Relaxed structures from a DFT study of these cases:
- the reaction O-H* + SiMe3(NMe2) → O-SiMe3* + HNMe2 (SiMe3(NMe2) = (dimethylamino)trimethylsilane) on hydroxylated monoclinic ZrO2(-111), with 4.5 bridging OH per nm²
- the reaction SiMe3(NMe2) → SiMe3* + NMe2* (SiMe3(NMe2) = (dimethylamino)trimethylsilane) on hydroxylated monoclinic ZrO2(-111), with 4.5 bridging OH per nm²
- (dimethylamino)trimethylsilane adsorbed on hydroxylated monoclinic ZrO2(-111), with 4.5 bridging OH per nm²

They can include metastable forms and reference structures, such as a clean host or a free molecule. Learned potentials proposed many of the starting structures, and made any amorphous part.

A slab (H12O78Zr36), relaxed in r2SCAN+rVV10 with the first 45 atoms held:
126
Lattice="11.9703 0 0 -4.9808 11.1149 0 0 0 30" pbc="T T F"
H 0.136 2.003 6.001
H 6.455 5.707 6.001
H 0.808 9.414 6
H 7.439 2.71 6.131
H 1.79 6.416 6.131
H -3.862 10.115 6.135
O -0.314 2.757 6.399
O 6.005 6.461 6.4
O 0.357 10.167 6.4
O 7.946 3.331 6.665
O 2.297 7.037 6.664
O -3.355 10.739 6.665
O 10.665 0.424 7.316
O 5.014 4.129 7.315
O -0.636 7.834 7.316
O 4.15 0.677 7.63
O 8.146 0.699 7.563
Zr 9.684 2.355 7.648
O -1.501 4.382 7.631
O 2.496 4.404 7.561
Zr 4.033 6.059 7.648
O -3.154 8.109 7.562
O 4.819 8.087 7.63
Zr -1.617 9.764 7.648
Zr 3.741 2.632 8.046
Zr -1.91 6.337 8.046
Zr 4.411 10.042 8.046
Zr 6.226 0.108 8.101
Zr 0.575 3.813 8.1
Zr 6.894 7.518 8.101
O 1.75 2.014 8.175
O 8.07 5.719 8.178
O 2.42 9.424 8.178
Zr 0.501 0.4 8.405
Zr 6.821 4.106 8.405
Zr 1.17 7.811 8.405
O 5.89 2.14 8.743
O 0.24 5.845 8.743
O 6.559 9.55 8.743
O -0.659 2.231 9.026
O 5.661 5.936 9.027
O 0.01 9.641 9.027
O 8.57 3.07 9.241
O 2.919 6.775 9.241
O -2.731 10.48 9.24
O 3.79 2.998 10
O -1.847 6.727 9.989
O 4.459 10.424 9.979
O 6.678 0.2 10.308
O 1.04 3.893 10.333
O 7.349 7.589 10.303
O 0.247 0.325 10.54
O 6.562 4.019 10.547
O 0.912 7.718 10.541
Zr 5.553 2.03 10.85
Zr 6.232 9.436 10.837
Zr -0.092 5.738 10.859
O 4.241 0.461 11.041
O -1.4 4.177 11.022
O 4.92 7.872 11.04
Zr 0.399 9.738 11.126
Zr -0.278 2.338 11.175
Zr 6.041 6.037 11.17
Zr 8.619 3.566 11.259
Zr 2.974 7.246 11.258
Zr -2.693 10.95 11.285
O 9.736 1.745 11.405
O 4.083 5.416 11.406
O -1.543 9.142 11.443
Zr 8.427 0.174 11.572
Zr 2.774 3.849 11.612
Zr -2.879 7.579 11.58
O 1.778 1.849 11.926
O 8.109 5.591 11.887
O 2.462 9.277 11.863
O 7.302 2.003 12.112
O 1.654 5.69 12.128
O -4.011 9.395 12.06
O 5.23 10.37 12.403
O 4.549 2.88 12.47
O -1.099 6.62 12.456
O 0.5 10.28 13.138
O -0.225 2.813 13.202
O 6.077 6.45 13.191
O 8.991 3.674 13.396
O 3.341 7.358 13.396
O -2.385 11.024 13.486
O 8.101 0.045 13.672
O 2.437 3.726 13.725
O -3.176 7.482 13.689
Zr 7.832 5.49 14.033
Zr 2.234 9.173 14.011
Zr 1.508 1.762 14.075
Zr 7.802 2.1 14.327
O 6.596 3.881 14.33
Zr 2.096 5.778 14.342
O 0.926 7.613 14.257
Zr 4.597 3.244 14.416
Zr -1.067 7.026 14.401
Zr -3.598 9.424 14.432
Zr 5.241 10.658 14.352
O 0.272 0.151 14.518
O 6.353 8.833 14.559
Zr -0.555 10.958 14.662
O 5.876 1.485 14.849
O 9.831 1.523 14.79
Zr -1.345 3.587 14.783
O 0.156 5.228 14.799
O 4.181 5.196 14.803
Zr 4.96 7.24 14.774
O -1.461 9.058 14.931
O 3.34 1.67 15.132
O -2.328 5.51 15.11
O 3.959 9.196 15.156
O 1.104 9.985 15.728
O 0.361 2.631 15.773
O 6.75 6.367 15.753
O 8.712 3.17 16.036
O 2.987 6.844 16.019
H 7.303 7.034 16.189
H 1.627 10.608 16.244
H 0.126 1.903 16.358
H 8.271 3.927 16.44
H 2.538 7.594 16.423
O -3.644 9.201 16.439
H 7.496 9.348 16.898

A slab (C3H20O78SiZr36), relaxed in r2SCAN+rVV10 with the first 45 atoms held:
138
Lattice="11.9703 0 0 -4.9808 11.1149 0 0 0 30" pbc="T T F"
H 0.136 2.003 6.001
H 6.455 5.707 6.001
H 0.808 9.414 6
H 7.439 2.71 6.131
H 1.79 6.416 6.131
H -3.862 10.115 6.135
O -0.314 2.757 6.399
O 6.005 6.461 6.4
O 0.357 10.167 6.4
O 7.946 3.331 6.665
O 2.297 7.037 6.664
O -3.355 10.739 6.665
O 10.665 0.424 7.316
O 5.014 4.129 7.315
O -0.636 7.834 7.316
O 4.15 0.677 7.63
O 8.146 0.699 7.563
Zr 9.684 2.355 7.648
O -1.501 4.382 7.631
O 2.496 4.404 7.561
Zr 4.033 6.059 7.648
O -3.154 8.109 7.562
O 4.819 8.087 7.63
Zr -1.617 9.764 7.648
Zr 3.741 2.632 8.046
Zr -1.91 6.337 8.046
Zr 4.411 10.042 8.046
Zr 6.226 0.108 8.101
Zr 0.575 3.813 8.1
Zr 6.894 7.518 8.101
O 1.75 2.014 8.175
O 8.07 5.719 8.178
O 2.42 9.424 8.178
Zr 0.501 0.4 8.405
Zr 6.821 4.106 8.405
Zr 1.17 7.811 8.405
O 5.89 2.14 8.743
O 0.24 5.845 8.743
O 6.559 9.55 8.743
O -0.659 2.231 9.026
O 5.661 5.936 9.027
O 0.01 9.641 9.027
O 8.57 3.07 9.241
O 2.919 6.775 9.241
O -2.731 10.48 9.24
O 3.797 3.014 9.986
O -1.853 6.72 9.989
O 4.466 10.422 9.988
O 6.685 0.194 10.317
O 1.034 3.901 10.316
O 7.355 7.604 10.318
O 0.242 0.315 10.545
O 6.561 4.02 10.546
O 0.911 7.727 10.546
Zr 5.563 2.03 10.843
Zr -0.09 5.736 10.845
Zr 6.231 9.44 10.845
O 4.246 0.464 11.012
O -1.405 4.169 11.013
O 4.915 7.874 11.01
Zr -0.284 2.34 11.171
Zr 6.036 6.045 11.169
Zr 0.387 9.751 11.169
Zr 8.619 3.555 11.264
Zr 2.967 7.265 11.265
Zr -2.682 10.967 11.261
O 9.743 1.725 11.42
O 4.091 5.433 11.42
O -1.556 9.137 11.425
Zr 8.425 0.159 11.585
Zr 2.773 3.866 11.581
Zr -2.875 7.568 11.587
O 1.775 1.875 11.883
O 8.1 5.578 11.885
O 2.439 9.287 11.891
O 7.302 1.995 12.109
O 1.651 5.7 12.11
O -3.996 9.405 12.109
O 4.537 2.885 12.431
O -1.107 6.588 12.445
O 5.208 10.288 12.438
O -0.227 2.842 13.198
O 6.1 6.544 13.193
O 0.448 10.259 13.203
O 8.996 3.655 13.4
O 3.34 7.368 13.396
O -2.297 11.074 13.398
O 8.104 0.052 13.687
O 2.443 3.754 13.684
O -3.202 7.46 13.69
Zr 1.525 1.781 14.024
Zr 7.851 5.484 14.024
Zr 2.194 9.201 14.04
O 0.265 0.179 14.227
Zr 7.762 2.082 14.335
O 6.591 3.886 14.26
Zr 2.118 5.788 14.322
O 0.943 7.581 14.263
Zr -3.539 9.493 14.327
Zr 4.599 3.262 14.368
Zr -1.046 6.969 14.385
Zr 5.27 10.673 14.377
O 5.828 1.501 14.82
O 9.841 1.515 14.807
Zr -1.349 3.539 14.79
O 4.192 5.223 14.779
Zr 4.974 7.245 14.78
O -1.467 8.929 14.817
Zr -0.675 10.969 14.772
O 0.198 5.197 14.877
O 6.515 8.906 14.873
O 3.319 1.77 15.118
O -2.322 5.468 15.116
O 4 9.163 15.105
O 0.395 2.555 15.765
O 6.717 6.27 15.763
O 1.076 9.984 15.751
O 8.643 3.14 16.036
O 3.028 6.83 16.038
O -2.705 10.546 16.033
H 0.909 3.176 16.291
H 7.225 6.904 16.28
H 1.798 0.174 16.421
H 8.19 3.895 16.428
H 2.594 7.583 16.453
Si 1.076 9.895 17.402
H 0.716 7.412 17.485
H -0.799 8.328 17.557
H 4.019 0.213 17.659
H 5.507 1.179 17.749
H 3.458 9.204 17.749
H 3.274 10.954 17.742
C 0.238 8.301 17.907
C 5.05 0.226 18.029
C 2.81 10.02 18.072
H 0.221 8.177 18.993
H 4.982 0.194 19.12
H 2.792 10.025 19.165

A slab (C3H20O78SiZr36), relaxed in r2SCAN+rVV10 with the first 45 atoms held:
138
Lattice="11.9703 0 0 -4.9808 11.1149 0 0 0 30" pbc="T T F"
H 0.136 2.003 6.001
H 6.455 5.707 6.001
H 0.808 9.414 6
H 7.439 2.71 6.131
H 1.79 6.416 6.131
H -3.862 10.115 6.135
O -0.314 2.757 6.399
O 6.005 6.461 6.4
O 0.357 10.167 6.4
O 7.946 3.331 6.665
O 2.297 7.037 6.664
O -3.355 10.739 6.665
O 10.665 0.424 7.316
O 5.014 4.129 7.315
O -0.636 7.834 7.316
O 4.15 0.677 7.63
O 8.146 0.699 7.563
Zr 9.684 2.355 7.648
O -1.501 4.382 7.631
O 2.496 4.404 7.561
Zr 4.033 6.059 7.648
O -3.154 8.109 7.562
O 4.819 8.087 7.63
Zr -1.617 9.764 7.648
Zr 3.741 2.632 8.046
Zr -1.91 6.337 8.046
Zr 4.411 10.042 8.046
Zr 6.226 0.108 8.101
Zr 0.575 3.813 8.1
Zr 6.894 7.518 8.101
O 1.75 2.014 8.175
O 8.07 5.719 8.178
O 2.42 9.424 8.178
Zr 0.501 0.4 8.405
Zr 6.821 4.106 8.405
Zr 1.17 7.811 8.405
O 5.89 2.14 8.743
O 0.24 5.845 8.743
O 6.559 9.55 8.743
O -0.659 2.231 9.026
O 5.661 5.936 9.027
O 0.01 9.641 9.027
O 8.57 3.07 9.241
O 2.919 6.775 9.241
O -2.731 10.48 9.24
O 3.796 3.013 9.986
O -1.853 6.72 9.988
O 4.466 10.422 9.988
O 6.685 0.194 10.317
O 1.034 3.9 10.316
O 7.354 7.605 10.317
O 0.242 0.315 10.545
O 6.562 4.021 10.545
O 0.911 7.728 10.546
Zr 5.563 2.03 10.842
Zr -0.09 5.736 10.844
Zr 6.231 9.44 10.845
O 4.248 0.463 11.014
O -1.404 4.169 11.01
O 4.914 7.875 11.01
Zr -0.284 2.339 11.17
Zr 6.035 6.045 11.169
Zr 0.387 9.751 11.173
Zr 8.619 3.557 11.262
Zr 2.967 7.266 11.264
Zr -2.681 10.966 11.263
O 9.743 1.725 11.42
O 4.09 5.433 11.42
O -1.557 9.136 11.425
Zr 8.425 0.158 11.585
Zr 2.773 3.866 11.58
Zr -2.876 7.569 11.586
O 1.777 1.873 11.883
O 8.098 5.58 11.884
O 2.439 9.289 11.893
O 7.303 1.994 12.108
O 1.649 5.7 12.109
O -3.997 9.405 12.11
O 4.537 2.887 12.429
O -1.109 6.588 12.442
O 5.209 10.289 12.44
O -0.225 2.841 13.195
O 6.098 6.546 13.192
O 0.442 10.249 13.212
O 8.996 3.659 13.396
O 3.339 7.366 13.393
O -2.295 11.069 13.4
O 8.102 0.051 13.687
O 2.444 3.754 13.683
O -3.201 7.461 13.689
Zr 1.527 1.78 14.022
Zr 7.849 5.485 14.023
Zr 2.191 9.2 14.04
O 0.266 0.18 14.232
Zr 7.761 2.083 14.326
O 6.59 3.889 14.253
Zr 2.116 5.788 14.321
O 0.94 7.583 14.262
Zr -3.538 9.494 14.329
Zr 4.598 3.261 14.366
Zr -1.048 6.968 14.381
Zr 5.269 10.673 14.379
O 5.83 1.505 14.82
O 9.842 1.518 14.799
Zr -1.35 3.539 14.786
O 4.191 5.222 14.785
Zr 4.971 7.242 14.78
O -1.467 8.925 14.83
Zr -0.678 10.959 14.79
O 0.193 5.197 14.871
O 6.516 8.908 14.875
O 3.321 1.768 15.116
O -2.324 5.467 15.116
O 4 9.16 15.105
O 0.393 2.558 15.763
O 6.714 6.27 15.762
O 1.097 9.996 15.764
O 8.64 3.138 16.032
O 3.011 6.834 16.029
O -2.695 10.556 16.031
H 0.905 3.181 16.29
H 7.221 6.906 16.279
H 1.816 0.192 16.413
H 8.185 3.89 16.429
H 2.553 7.586 16.42
H 8.245 0.704 17.22
Si 1.32 10.258 17.383
H 5.192 1.378 17.459
H 3.788 10.146 17.476
H 4.002 0.087 17.733
C 3.035 10.888 17.747
C 5.031 0.405 17.93
H 0.025 8.253 18.019
H 1.748 7.901 18.197
C 0.987 8.675 18.323
H 3.136 11.095 18.817
H 5.108 0.547 19.011
H 0.929 8.884 19.394

A slab (C5H27NO78SiZr36), relaxed in r2SCAN+rVV10 with the first 45 atoms held:
148
Lattice="11.9703 0 0 -4.9808 11.1149 0 0 0 30" pbc="T T F"
H 0.136 2.003 6.001
H 6.455 5.707 6.001
H 0.808 9.414 6
H 7.439 2.71 6.131
H 1.79 6.416 6.131
H -3.862 10.115 6.135
O -0.314 2.757 6.399
O 6.005 6.461 6.4
O 0.357 10.167 6.4
O 7.946 3.331 6.665
O 2.297 7.037 6.664
O -3.355 10.739 6.665
O 10.665 0.424 7.316
O 5.014 4.129 7.315
O -0.636 7.834 7.316
O 4.15 0.677 7.63
O 8.146 0.699 7.563
Zr 9.684 2.355 7.648
O -1.501 4.382 7.631
O 2.496 4.404 7.561
Zr 4.033 6.059 7.648
O -3.154 8.109 7.562
O 4.819 8.087 7.63
Zr -1.617 9.764 7.648
Zr 3.741 2.632 8.046
Zr -1.91 6.337 8.046
Zr 4.411 10.042 8.046
Zr 6.226 0.108 8.101
Zr 0.575 3.813 8.1
Zr 6.894 7.518 8.101
O 1.75 2.014 8.175
O 8.07 5.719 8.178
O 2.42 9.424 8.178
Zr 0.501 0.4 8.405
Zr 6.821 4.106 8.405
Zr 1.17 7.811 8.405
O 5.89 2.14 8.743
O 0.24 5.845 8.743
O 6.559 9.55 8.743
O -0.659 2.231 9.026
O 5.661 5.936 9.027
O 0.01 9.641 9.027
O 8.57 3.07 9.241
O 2.919 6.775 9.241
O -2.731 10.48 9.24
O 3.799 3.018 9.989
O -1.855 6.748 9.992
O 4.475 10.42 9.989
O 6.691 0.197 10.3
O 1.028 3.895 10.332
O 7.361 7.605 10.326
O 0.245 0.311 10.544
O 6.566 4.028 10.55
O 0.915 7.729 10.541
Zr 5.56 2.031 10.843
Zr 6.252 9.432 10.848
Zr -0.135 5.765 10.909
O 4.241 0.47 10.99
O -1.418 4.167 11.007
O 4.919 7.877 11.023
Zr 0.408 9.74 11.119
Zr -0.281 2.342 11.16
Zr 6.048 6.058 11.168
Zr 2.973 7.25 11.247
Zr 8.614 3.562 11.259
Zr -2.68 10.967 11.258
O 9.736 1.729 11.411
O 4.092 5.424 11.417
O -1.531 9.166 11.469
Zr 8.431 0.161 11.573
Zr 2.763 3.861 11.58
Zr -2.811 7.553 11.642
O 1.773 1.863 11.893
O 8.092 5.606 11.911
O 2.474 9.277 11.861
O 7.296 1.99 12.103
O 1.649 5.699 12.112
O -3.983 9.399 12.12
O 4.529 2.862 12.455
O -1.129 6.593 12.488
O 5.232 10.307 12.452
O 0.552 10.365 13.097
O -0.226 2.826 13.185
O 6.062 6.522 13.207
O 8.964 3.656 13.375
O 3.319 7.346 13.385
O -2.32 11.105 13.442
O 8.111 0.055 13.689
O 2.431 3.746 13.69
O -3.159 7.517 13.794
Zr 1.497 1.793 14.04
Zr 7.831 5.497 14.035
Zr 2.232 9.178 14.001
O 0.906 7.638 14.221
O 0.277 0.151 14.346
Zr 7.787 2.113 14.313
O 6.573 3.904 14.282
Zr 2.022 5.79 14.3
Zr -3.437 9.512 14.331
Zr 4.577 3.268 14.386
Zr 5.223 10.724 14.379
Zr -0.497 11.061 14.614
O 9.841 1.552 14.733
Zr -1.078 7.062 14.712
O 5.858 1.539 14.811
Zr -1.358 3.587 14.757
O 0.161 5.196 14.81
O 4.136 5.204 14.824
Zr 4.878 7.154 14.774
O 6.408 8.82 14.758
O -1.447 9.203 14.911
O 3.316 1.731 15.144
O -2.365 5.423 15.073
O 3.994 9.148 15.101
H 6.759 8.887 15.677
O 1.096 10.031 15.689
O 0.36 2.603 15.756
O 6.693 6.299 15.776
O 8.673 3.128 16.026
O 2.92 6.828 16.018
H 0.735 9.319 16.232
H 0.854 3.174 16.355
H 8.231 3.875 16.445
H 7.259 6.816 16.362
H 2.475 7.567 16.445
O -3.755 9.441 16.374
H 11.116 0.656 16.764
N -0.882 7.145 16.834
H -1.017 5.058 17.113
H 5.29 10.211 17.11
H -1.069 9.202 17.183
C 6.038 10.934 17.466
H 2.142 1.017 17.551
C -0.677 5.956 17.634
C -0.739 8.297 17.693
Si -4.262 10.125 17.772
H 0.383 5.801 17.904
H 0.298 8.44 18.06
C 1.936 0.299 18.35
H 10.594 0.243 18.38
H -1.243 6.009 18.576
H -1.352 8.201 18.603
H 6.694 8.078 18.739
H -2.096 10.962 18.651
C 7.481 8.775 19.044
H 1.548 0.856 19.207
H -3.571 8.198 19.179
H 7.193 9.181 20.016

A slab (C5H27NO78SiZr36), relaxed in r2SCAN+rVV10 with the first 45 atoms held:
148
Lattice="11.9703 0 0 -4.9808 11.1149 0 0 0 30" pbc="T T F"
H 0.136 2.003 6.001
H 6.455 5.707 6.001
H 0.808 9.414 6
H 7.439 2.71 6.131
H 1.79 6.416 6.131
H -3.862 10.115 6.135
O -0.314 2.757 6.399
O 6.005 6.461 6.4
O 0.357 10.167 6.4
O 7.946 3.331 6.665
O 2.297 7.037 6.664
O -3.355 10.739 6.665
O 10.665 0.424 7.316
O 5.014 4.129 7.315
O -0.636 7.834 7.316
O 4.15 0.677 7.63
O 8.146 0.699 7.563
Zr 9.684 2.355 7.648
O -1.501 4.382 7.631
O 2.496 4.404 7.561
Zr 4.033 6.059 7.648
O -3.154 8.109 7.562
O 4.819 8.087 7.63
Zr -1.617 9.764 7.648
Zr 3.741 2.632 8.046
Zr -1.91 6.337 8.046
Zr 4.411 10.042 8.046
Zr 6.226 0.108 8.101
Zr 0.575 3.813 8.1
Zr 6.894 7.518 8.101
O 1.75 2.014 8.175
O 8.07 5.719 8.178
O 2.42 9.424 8.178
Zr 0.501 0.4 8.405
Zr 6.821 4.106 8.405
Zr 1.17 7.811 8.405
O 5.89 2.14 8.743
O 0.24 5.845 8.743
O 6.559 9.55 8.743
O -0.659 2.231 9.026
O 5.661 5.936 9.027
O 0.01 9.641 9.027
O 8.57 3.07 9.241
O 2.919 6.775 9.241
O -2.731 10.48 9.24
O 3.788 2.994 10.014
O -1.842 6.716 9.987
O 4.456 10.426 9.977
O 6.671 0.21 10.316
O 1.049 3.891 10.345
O 7.347 7.586 10.296
O 0.249 0.327 10.539
O 6.562 4.019 10.547
O 0.914 7.712 10.543
Zr 6.226 9.439 10.837
Zr 5.534 2.044 10.882
Zr -0.08 5.73 10.859
O -1.399 4.18 11.023
O 4.919 7.876 11.045
O 4.239 0.459 11.058
Zr 0.403 9.737 11.12
Zr -0.276 2.342 11.169
Zr 6.044 6.033 11.163
Zr 8.619 3.571 11.256
Zr 2.976 7.245 11.253
Zr -2.692 10.942 11.281
O 9.731 1.755 11.394
O 4.082 5.419 11.399
O -1.543 9.133 11.428
Zr 8.424 0.184 11.567
Zr -2.876 7.57 11.564
Zr 2.803 3.838 11.654
O 1.779 1.842 11.934
O 8.107 5.591 11.885
O 2.463 9.281 11.853
O -4.014 9.386 12.048
O 7.301 2.015 12.127
O 1.661 5.683 12.145
O 5.234 10.406 12.394
O 4.555 2.888 12.528
O -1.089 6.614 12.454
O 0.484 10.242 13.136
O -0.239 2.798 13.197
O 6.072 6.429 13.179
O 8.971 3.683 13.402
O 3.326 7.374 13.389
O -2.412 10.976 13.469
O 8.089 0.041 13.666
O -3.163 7.478 13.662
O 2.416 3.716 13.776
Zr 7.808 5.501 14.042
Zr 2.23 9.173 14.001
Zr 1.489 1.744 14.057
Zr 7.795 2.106 14.318
Zr 2.09 5.784 14.33
O 0.916 7.613 14.269
Zr 5.229 10.661 14.348
O 6.595 3.883 14.43
Zr -1.075 7.023 14.395
O 6.332 8.836 14.423
Zr -3.639 9.399 14.398
O 0.272 0.138 14.591
Zr 4.583 3.237 14.562
Zr -0.572 10.944 14.647
O 5.867 1.451 14.836
O 9.816 1.526 14.775
Zr -1.352 3.595 14.778
O 0.147 5.226 14.811
O 4.174 5.229 14.768
Zr 4.96 7.259 14.75
O -1.494 9.061 15.003
O 3.3 1.617 15.084
O -2.337 5.521 15.114
O 3.963 9.205 15.153
O 6.759 6.465 15.723
O 1.109 9.967 15.723
O 0.32 2.598 15.789
O 2.993 6.863 16.02
O 8.758 3.177 16.051
H 7.279 7.214 16.102
H -0.006 1.801 16.224
H 1.629 10.613 16.213
H 8.35 3.969 16.419
H 2.549 7.624 16.413
O -3.835 8.826 16.361
H -2.997 8.777 16.83
H 3.008 4.721 16.955
H 2.388 3.054 17.058
H 5.284 5.208 17.063
H -0.77 10.698 17.148
H 7.014 1.399 17.164
N 4.502 3.255 17.212
H 2.756 0.613 17.308
C 3.125 3.755 17.448
H 6.477 3.978 17.458
C 5.454 4.305 17.642
C 3.703 0.332 17.768
C 6.594 1.328 18.168
Si 4.788 1.795 18.221
H 6.714 0.301 18.528
H 2.931 3.923 18.516
H 5.345 4.552 18.706
H -1.508 10.91 18.694
H 7.2 1.97 18.81
C 4.358 2.186 20.005
H 3.281 2.264 20.167
H 4.825 3.099 20.379
H 4.718 1.361 20.627

A slab (H12O78Zr36), relaxed in r2SCAN+rVV10 with the first 45 atoms held:
126
Lattice="11.9703 0 0 -4.9808 11.1149 0 0 0 30" pbc="T T F"
H 0.136 2.003 6.001
H 6.455 5.707 6.001
H 0.808 9.414 6
H 7.439 2.71 6.131
H 1.79 6.416 6.131
H -3.862 10.115 6.135
O -0.314 2.757 6.399
O 6.005 6.461 6.4
O 0.357 10.167 6.4
O 7.946 3.331 6.665
O 2.297 7.037 6.664
O -3.355 10.739 6.665
O 10.665 0.424 7.316
O 5.014 4.129 7.315
O -0.636 7.834 7.316
O 4.15 0.677 7.63
O 8.146 0.699 7.563
Zr 9.684 2.355 7.648
O -1.501 4.382 7.631
O 2.496 4.404 7.561
Zr 4.033 6.059 7.648
O -3.154 8.109 7.562
O 4.819 8.087 7.63
Zr -1.617 9.764 7.648
Zr 3.741 2.632 8.046
Zr -1.91 6.337 8.046
Zr 4.411 10.042 8.046
Zr 6.226 0.108 8.101
Zr 0.575 3.813 8.1
Zr 6.894 7.518 8.101
O 1.75 2.014 8.175
O 8.07 5.719 8.178
O 2.42 9.424 8.178
Zr 0.501 0.4 8.405
Zr 6.821 4.106 8.405
Zr 1.17 7.811 8.405
O 5.89 2.14 8.743
O 0.24 5.845 8.743
O 6.559 9.55 8.743
O -0.659 2.231 9.026
O 5.661 5.936 9.027
O 0.01 9.641 9.027
O 8.57 3.07 9.241
O 2.919 6.775 9.241
O -2.731 10.48 9.24
O 3.789 2.993 10.002
O -1.844 6.723 9.988
O 4.456 10.422 9.98
O 6.677 0.201 10.309
O 1.041 3.89 10.335
O 7.345 7.589 10.301
O 0.248 0.325 10.539
O 6.561 4.018 10.547
O 0.914 7.717 10.542
Zr 6.227 9.439 10.84
Zr 5.553 2.03 10.85
Zr -0.089 5.735 10.859
O 4.244 0.46 11.05
O -1.399 4.178 11.027
O 4.919 7.874 11.051
Zr 0.401 9.736 11.126
Zr -0.28 2.336 11.175
Zr 6.041 6.035 11.17
Zr 8.618 3.57 11.261
Zr 2.974 7.245 11.26
Zr -2.692 10.948 11.285
O 9.731 1.751 11.398
O 4.079 5.414 11.4
O -1.542 9.14 11.438
Zr 8.428 0.177 11.576
Zr 2.774 3.846 11.616
Zr -2.878 7.576 11.569
O 1.778 1.843 11.933
O 8.107 5.593 11.887
O 2.462 9.278 11.867
O 7.3 2.005 12.118
O 1.653 5.687 12.131
O -4.009 9.395 12.055
O 5.236 10.4 12.403
O 4.551 2.885 12.473
O -1.091 6.623 12.453
O 0.488 10.257 13.143
O -0.23 2.795 13.204
O 6.065 6.426 13.187
O 8.982 3.678 13.4
O 3.329 7.356 13.399
O -2.397 11.008 13.489
O 8.094 0.04 13.677
O 2.43 3.718 13.73
O -3.162 7.481 13.666
Zr 7.816 5.5 14.045
Zr 2.233 9.169 14.017
Zr 1.5 1.754 14.08
Zr 7.801 2.102 14.329
Zr 2.091 5.777 14.343
O 0.916 7.616 14.275
Zr 4.591 3.241 14.42
O 6.594 3.881 14.358
Zr -1.074 7.027 14.397
O 6.334 8.826 14.446
Zr -3.637 9.401 14.416
Zr 5.236 10.655 14.36
O 0.278 0.136 14.585
Zr -0.562 10.955 14.659
O 5.868 1.479 14.842
O 9.826 1.525 14.781
Zr -1.351 3.59 14.783
O 0.147 5.228 14.79
O 4.173 5.192 14.8
Zr 4.961 7.235 14.78
O -1.492 9.073 15.007
O 3.331 1.662 15.136
O -2.331 5.519 15.112
O 3.963 9.194 15.162
O 6.751 6.42 15.735
O 1.098 9.988 15.735
O 0.349 2.631 15.776
O 8.724 3.171 16.041
O 2.984 6.84 16.019
H 7.271 7.16 16.129
H 1.623 10.621 16.236
H 0.095 1.887 16.333
H 8.287 3.928 16.448
H 2.54 7.591 16.429
O -3.83 8.8 16.363
H -3.006 8.75 16.855
